Relaxed structures: P63/mmc TaS2(0001) on P4/nmm InBi(001)

12 cells of TaS2(0001) on 5 of InBi(001), with [11-20] along [110]; the film is strained by +3.6% and −0.3% in the plane and −1.3% along its normal. The learned potential PET-MAD placed the film on the substrate, for up to three pairs of terminations. DFT then relaxed up to 6 Å on each side of the interface, with the rest of the substrate held and the rest of the film rigid, and the same atoms of each slab alone.

The interface (30 Bi, 30 In, 48 S and 24 Ta atoms), relaxed in r2SCAN+rVV10:
132
Lattice="4.8673 4.8673 0 -14.602 9.7347 0 0 0 40.32" pbc="T T F"
Bi 0.013 2.441 7.367
Bi -9.722 7.308 7.367
Bi -4.854 7.308 7.367
Bi 0.013 7.308 7.367
Bi -9.721 12.176 7.367
In 0.003 0.005 9.156
In -2.421 2.437 9.153
In -4.865 4.872 9.156
In 0.003 4.872 9.156
In -7.288 7.305 9.153
In -2.421 7.305 9.153
In -9.732 9.74 9.156
In -4.865 9.74 9.156
In -12.155 12.172 9.153
In -7.288 12.172 9.153
Bi -7.302 4.871 11.038
Bi -2.435 4.871 11.038
Bi 2.433 4.871 11.038
Bi -12.169 9.739 11.038
Bi -7.302 9.739 11.038
Bi 0 2.434 12.363
Bi -9.735 7.301 12.363
Bi -4.867 7.301 12.363
Bi 0 7.301 12.363
Bi -9.735 12.168 12.363
In 0 0 14.26
In -2.434 2.434 14.26
In 2.434 2.434 14.26
In -4.867 4.867 14.26
In 0 4.867 14.26
In -7.301 7.301 14.26
In -2.434 7.301 14.26
In -9.735 9.735 14.26
In -4.867 9.735 14.26
In -7.301 12.168 14.26
Bi -7.301 4.867 16.157
Bi -2.434 4.867 16.157
Bi 2.434 4.867 16.157
Bi -12.168 9.735 16.157
Bi -7.301 9.735 16.157
Bi -0.032 2.464 17.423
Bi -9.776 7.339 17.427
Bi -4.834 7.263 17.428
Bi -9.689 12.124 17.421
Bi 0.004 7.294 17.468
In -7.305 7.367 19.316
In -14.565 9.73 19.313
In -4.924 9.738 19.32
In -12.164 12.136 19.309
In -2.433 2.438 19.405
In -4.87 4.866 19.405
In -0.001 4.867 19.408
In -2.433 7.312 19.403
In -9.74 9.739 19.423
In -7.304 12.178 19.421
Bi 2.486 4.82 21.179
Bi -7.36 4.935 21.172
Bi -2.436 4.877 21.238
Bi -7.304 9.744 21.236
Bi -12.189 9.76 21.219
S -0.417 2.854 24.014
S -3.669 3.652 24.027
S -1.22 6.107 24.027
S -4.444 6.88 24.015
S -7.713 7.702 23.975
S -10.954 8.524 23.997
S -5.267 10.147 23.973
S -8.518 10.952 23.996
S -11.787 11.796 23.973
S -9.357 14.217 23.967
S 2.007 5.293 24.097
S -2.021 9.324 24.096
Ta 0.96 1.464 25.54
Ta -9.58 7.143 25.529
Ta -7.128 9.566 25.537
Ta -10.431 10.446 25.523
Ta -8.012 12.866 25.523
Ta -2.303 2.344 25.586
Ta 3.424 3.889 25.562
Ta 0.087 4.741 25.586
Ta -3.082 5.514 25.582
Ta -6.353 6.408 25.565
Ta -0.641 7.945 25.594
Ta -3.976 8.791 25.566
S -10.962 8.531 27.026
S -8.518 10.951 27.03
S -0.389 2.826 27.087
S -3.663 3.665 27.129
S 2.031 5.268 27.076
S -1.234 6.101 27.13
S -4.459 6.893 27.085
S -7.739 7.731 27.078
S -2.049 9.35 27.069
S -5.297 10.171 27.082
S -11.78 11.77 27.075
S -9.331 14.209 27.081
S -1.038 1.045 30.015
S 1.396 3.479 30.015
S -1.849 4.29 30.015
S -5.094 5.101 30.015
S -8.339 5.912 30.015
S 0.585 6.724 30.015
S -2.66 7.535 30.015
S -5.905 8.346 30.015
S -9.15 9.157 30.015
S -12.395 9.969 30.015
S -6.716 11.591 30.015
S -9.961 12.402 30.015
Ta 0.845 1.592 31.543
Ta -2.4 2.404 31.543
Ta 3.279 4.026 31.543
Ta 0.034 4.837 31.543
Ta -3.211 5.649 31.543
Ta -6.456 6.46 31.543
Ta -9.701 7.271 31.543
Ta -0.777 8.082 31.543
Ta -4.022 8.893 31.543
Ta -7.267 9.705 31.543
Ta -10.512 10.516 31.543
Ta -8.078 12.95 31.543
S -1.041 1.041 33.085
S 1.393 3.474 33.085
S -1.852 4.286 33.085
S -5.097 5.097 33.085
S -8.342 5.908 33.085
S 0.582 6.719 33.085
S -2.663 7.531 33.085
S -5.908 8.342 33.085
S -9.153 9.153 33.085
S -12.398 9.964 33.085
S -6.719 11.587 33.085
S -9.964 12.398 33.085

The strained slab of P63/mmc TaS2(0001) alone (48 S and 24 Ta atoms), relaxed in r2SCAN+rVV10:
72
Lattice="4.8673 4.8673 0 -14.602 9.7347 0 0 0 22.4" pbc="T T F"
S -0.443 2.874 6.641
S -3.688 3.687 6.64
S 1.992 5.309 6.641
S -1.254 6.12 6.641
S -4.499 6.932 6.641
S -7.744 7.743 6.642
S -10.988 8.554 6.641
S -2.065 9.365 6.641
S -5.31 10.176 6.64
S -8.555 10.987 6.641
S -11.799 11.798 6.64
S -9.366 14.233 6.642
Ta 0.92 1.516 8.183
Ta -2.329 2.327 8.183
Ta 3.35 3.947 8.183
Ta 0.107 4.76 8.183
Ta -3.14 5.57 8.183
Ta -6.384 6.381 8.183
Ta -9.629 7.192 8.183
Ta -0.704 8.006 8.183
Ta -3.95 8.817 8.183
Ta -7.194 9.628 8.183
Ta -10.441 10.44 8.183
Ta -8.006 12.873 8.183
S -0.444 2.875 9.715
S -3.688 3.687 9.716
S 1.991 5.31 9.716
S -1.254 6.12 9.715
S -4.5 6.932 9.715
S -7.744 7.743 9.715
S -10.989 8.554 9.716
S -2.066 9.365 9.716
S -5.311 10.176 9.717
S -8.556 10.988 9.716
S -11.8 11.799 9.717
S -9.367 14.233 9.715
S -1.071 1.073 12.668
S 1.362 3.507 12.668
S -1.882 4.318 12.668
S -5.127 5.129 12.668
S -8.372 5.94 12.668
S 0.551 6.752 12.668
S -2.694 7.563 12.668
S -5.939 8.374 12.668
S -9.184 9.185 12.668
S -12.428 9.996 12.668
S -6.75 11.619 12.668
S -9.995 12.43 12.668
Ta 0.812 1.62 14.196
Ta -2.433 2.431 14.196
Ta 3.245 4.054 14.196
Ta 0 4.865 14.196
Ta -3.244 5.676 14.196
Ta -6.489 6.488 14.196
Ta -9.734 7.299 14.196
Ta -0.811 8.11 14.196
Ta -4.056 8.921 14.196
Ta -7.301 9.732 14.196
Ta -10.546 10.544 14.196
Ta -8.112 12.977 14.196
S -1.074 1.069 15.738
S 1.359 3.502 15.738
S -1.885 4.313 15.738
S -5.13 5.125 15.738
S -8.375 5.936 15.738
S 0.548 6.747 15.738
S -2.697 7.558 15.738
S -5.942 8.37 15.738
S -9.187 9.181 15.738
S -12.431 9.992 15.738
S -6.753 11.614 15.738
S -9.998 12.426 15.738
